Relaxed surfaces of AlCu2 (Cmcm)

Miller indices refer to the conventional cell with roughly a = 7.9 Å, b = 4.4 Å, c = 4.2 Å. A slab's termination, or an adsorbate's site, needn't be the most stable one. Unless it was free, the lattice is the bulk crystal's, which may come from another functional.

A (001) slab (6 Al and 12 Cu atoms), relaxed in r2SCAN:
18
Lattice="4.366 0 0 2.183 3.9858 0 0 0 24.7545" pbc="T T F"
Al 3.476 0 6.962
Cu 1.301 1.316 7.063
Cu 3.484 2.669 7.063
Al 0.908 0 9.179
Cu 3.065 1.325 9.175
Cu 5.248 2.661 9.175
Al 3.459 0 11.315
Cu 1.316 1.337 11.308
Cu 3.499 2.649 11.308
Al 0.907 0 13.439
Cu 3.05 1.337 13.446
Cu 5.233 2.649 13.446
Al 3.458 0 15.575
Cu 1.301 1.325 15.579
Cu 3.484 2.661 15.579
Cu 3.065 1.316 17.691
Cu 5.248 2.669 17.691
Al 0.89 0 17.793

A (001) slab with Cl added as an adsorbate (18 Al, 1 Cl and 36 Cu atoms), relaxed in r2SCAN with the first 27 atoms held:
55
Lattice="6.5491 3.9858 0 -6.5491 3.9858 0 0 0 24.7545" pbc="T T F"
Al -3.073 3.986 5.712
Al 1.293 3.986 5.712
Al 5.659 3.986 5.712
Cu 1.301 1.316 5.813
Cu -0.882 2.669 5.813
Cu 3.484 2.669 5.813
Cu -0.882 5.302 5.813
Cu 3.484 5.302 5.813
Cu 1.301 6.655 5.813
Cu -1.301 1.325 7.925
Cu -3.484 2.661 7.925
Cu 0.882 2.661 7.925
Al -5.641 3.986 7.929
Al -1.275 3.986 7.929
Al 3.091 3.986 7.929
Cu -3.484 5.311 7.925
Cu 0.882 5.311 7.925
Cu -1.301 6.647 7.925
Cu 1.316 1.337 10.058
Cu -0.867 2.649 10.058
Cu 3.499 2.649 10.058
Al -3.09 3.986 10.065
Al 1.276 3.986 10.065
Al 5.642 3.986 10.065
Cu -0.867 5.323 10.058
Cu 3.499 5.323 10.058
Cu 1.316 6.635 10.058
Cu -1.344 1.337 12.193
Cu 0.845 2.628 12.225
Cu -3.533 2.652 12.18
Al -5.665 3.989 12.22
Al -1.294 3.977 12.187
Al 3.065 3.973 12.192
Cu -3.519 5.326 12.202
Cu 0.846 5.317 12.202
Cu -1.344 6.625 12.173
Cu -0.923 2.666 14.317
Al -3.125 3.998 14.312
Al 5.583 3.963 14.309
Cu -0.905 5.321 14.289
Cu 3.445 5.307 14.263
Cu 1.276 6.636 14.341
Cu 1.228 1.304 14.431
Cu 3.424 2.641 14.353
Al 1.23 3.976 14.356
Cu -1.353 1.329 16.356
Cu -3.516 2.653 16.374
Cu -3.519 5.293 16.445
Cu -1.369 6.642 16.429
Cu 0.837 2.737 16.502
Al -1.333 4.009 16.5
Al 3.062 4.039 16.505
Cu 0.837 5.316 16.468
Al -5.759 3.879 16.642
Cl 1.36 1.204 18.437

A (001) slab with Cl added as an adsorbate (18 Al, 1 Cl and 36 Cu atoms), relaxed in r2SCAN with the first 27 atoms held:
55
Lattice="6.5491 3.9858 0 -6.5491 3.9858 0 0 0 24.7545" pbc="T T F"
Al -3.073 3.986 5.712
Al 1.293 3.986 5.712
Al 5.659 3.986 5.712
Cu 1.301 1.316 5.813
Cu -0.882 2.669 5.813
Cu 3.484 2.669 5.813
Cu -0.882 5.302 5.813
Cu 3.484 5.302 5.813
Cu 1.301 6.655 5.813
Cu -1.301 1.325 7.925
Cu -3.484 2.661 7.925
Cu 0.882 2.661 7.925
Al -5.641 3.986 7.929
Al -1.275 3.986 7.929
Al 3.091 3.986 7.929
Cu -3.484 5.311 7.925
Cu 0.882 5.311 7.925
Cu -1.301 6.647 7.925
Cu 1.316 1.337 10.058
Cu -0.867 2.649 10.058
Cu 3.499 2.649 10.058
Al -3.09 3.986 10.065
Al 1.276 3.986 10.065
Al 5.642 3.986 10.065
Cu -0.867 5.323 10.058
Cu 3.499 5.323 10.058
Cu 1.316 6.635 10.058
Cu -1.329 1.351 12.187
Cu -3.512 2.644 12.201
Cu 0.861 2.644 12.192
Al -5.646 3.986 12.187
Al -1.279 3.986 12.206
Al 3.084 3.986 12.198
Cu -3.512 5.327 12.201
Cu 0.861 5.328 12.192
Cu -1.329 6.621 12.187
Cu 1.286 1.325 14.32
Cu 3.462 2.661 14.328
Al -3.111 3.986 14.317
Al 1.246 3.986 14.309
Al 5.614 3.986 14.27
Cu 3.462 5.31 14.328
Cu 1.286 6.646 14.32
Cu -0.915 2.655 14.352
Cu -0.915 5.316 14.352
Cu -1.328 1.294 16.395
Cu -3.541 2.606 16.425
Cu 0.866 2.645 16.439
Cu 0.866 5.326 16.439
Cu -3.541 5.365 16.425
Cu -1.328 6.677 16.395
Al -5.741 3.986 16.494
Al -1.178 3.986 16.549
Al 3.036 3.986 16.536
Cl -2.637 3.986 18.317
